Relaxed crystal structures

CuMnCrO4 (Imma), relaxed in r2SCAN:
{"group": "Imma", "cell": {"a": 5.826, "b": 5.866, "c": 8.265}, "sites": [["Cr", "4a", 0, 0, 0], ["Mn", "4c", 0.25, 0.25, 0.25], ["Cu", "4e", 0, 0.25, 0.6267], ["O", "8h", 0, 0.03, 0.2404], ["O", "8i", 0.2273, 0.25, 0.0188]]}

AgMnCrO4 (Imma), relaxed in r2SCAN:
{"group": "Imma", "cell": {"a": 5.922, "b": 6.217, "c": 8.512}, "sites": [["Cr", "4a", 0, 0, 0], ["Mn", "4c", 0.25, 0.25, 0.25], ["Ag", "4e", 0, 0.25, 0.6386], ["O", "8h", 0, 0.0505, 0.2342], ["O", "8i", 0.2135, 0.25, 0.0262]]}

ZnNiMnO4 (Imma), relaxed in r2SCAN:
{"group": "Imma", "cell": {"a": 5.808, "b": 5.789, "c": 8.381}, "sites": [["Ni", "4a", 0, 0, 0], ["Mn", "4c", 0.25, 0.25, 0.25], ["Zn", "4e", 0, 0.25, 0.6117], ["O", "8h", 0, 0.029, 0.2485], ["O", "8i", 0.2342, 0.25, 0.0264]]}

LiNiCrO4 (Imma), relaxed in r2SCAN:
{"group": "Imma", "cell": {"a": 5.7, "b": 5.826, "c": 8.027}, "sites": [["Ni", "4a", 0, 0, 0], ["Li", "4c", 0.25, 0.25, 0.25], ["Cr", "4e", 0, 0.25, 0.626], ["O", "8h", 0, -0.0131, 0.2517], ["O", "8i", 0.2498, 0.25, -0.0035]]}

LiNiMnO4 (Imma), relaxed in r2SCAN:
{"group": "Imma", "cell": {"a": 5.682, "b": 5.774, "c": 8.002}, "sites": [["Ni", "4a", 0, 0, 0], ["Li", "4c", 0.25, 0.25, 0.25], ["Mn", "4e", 0, 0.25, 0.6257], ["O", "8h", 0, -0.0121, 0.2504], ["O", "8i", 0.2501, 0.25, -0.0037]]}

CdNiCrO4 (Imma), relaxed in r2SCAN:
{"group": "Imma", "cell": {"a": 6.011, "b": 6.018, "c": 8.653}, "sites": [["Ni", "4a", 0, 0, 0], ["Cr", "4c", 0.25, 0.25, 0.25], ["Cd", "4e", 0, 0.25, 0.6184], ["O", "8h", 0, 0.0396, 0.2418], ["O", "8i", 0.2103, 0.25, 0.0264]]}

CdNiVO4 (Imma), relaxed in r2SCAN:
{"group": "Imma", "cell": {"a": 6.116, "b": 6.236, "c": 8.404}, "sites": [["Ni", "4a", 0, 0, 0], ["V", "4c", 0.25, 0.25, 0.25], ["Cd", "4e", 0, 0.25, 0.6245], ["O", "8h", 0, 0.0452, 0.2482], ["O", "8i", 0.2175, 0.25, 0.0285]]}

CdCoVO4 (Imma), relaxed in r2SCAN:
{"group": "Imma", "cell": {"a": 6.125, "b": 6.226, "c": 8.517}, "sites": [["Co", "4a", 0, 0, 0], ["V", "4c", 0.25, 0.25, 0.25], ["Cd", "4e", 0, 0.25, 0.6233], ["O", "8h", 0, 0.0453, 0.2486], ["O", "8i", 0.2208, 0.25, 0.0306]]}

NaCrVO4 (Imma), relaxed in r2SCAN:
{"group": "Imma", "cell": {"a": 6.068, "b": 6.181, "c": 8.257}, "sites": [["Cr", "4a", 0, 0, 0], ["V", "4c", 0.25, 0.25, 0.25], ["Na", "4e", 0, 0.25, 0.6268], ["O", "8h", 0, 0.0449, 0.2394], ["O", "8i", 0.2111, 0.25, 0.0224]]}

MgNiCrO4 (Imma), relaxed in r2SCAN:
{"group": "Imma", "cell": {"a": 5.839, "b": 5.812, "c": 8.364}, "sites": [["Ni", "4a", 0, 0, 0], ["Cr", "4c", 0.25, 0.25, 0.25], ["Mg", "4e", 0, 0.25, 0.6192], ["O", "8h", 0, 0.0248, 0.2485], ["O", "8i", 0.2238, 0.25, 0.0182]]}

CdNiCrO4 (Imma), relaxed in r2SCAN+U:
{"group": "Imma", "cell": {"a": 6.017, "b": 6.074, "c": 8.646}, "sites": [["Ni", "4a", 0, 0, 0], ["Cr", "4c", 0.25, 0.25, 0.25], ["Cd", "4e", 0, 0.25, 0.6204], ["O", "8h", 0, 0.0413, 0.2431], ["O", "8i", 0.2135, 0.25, 0.0271]]}
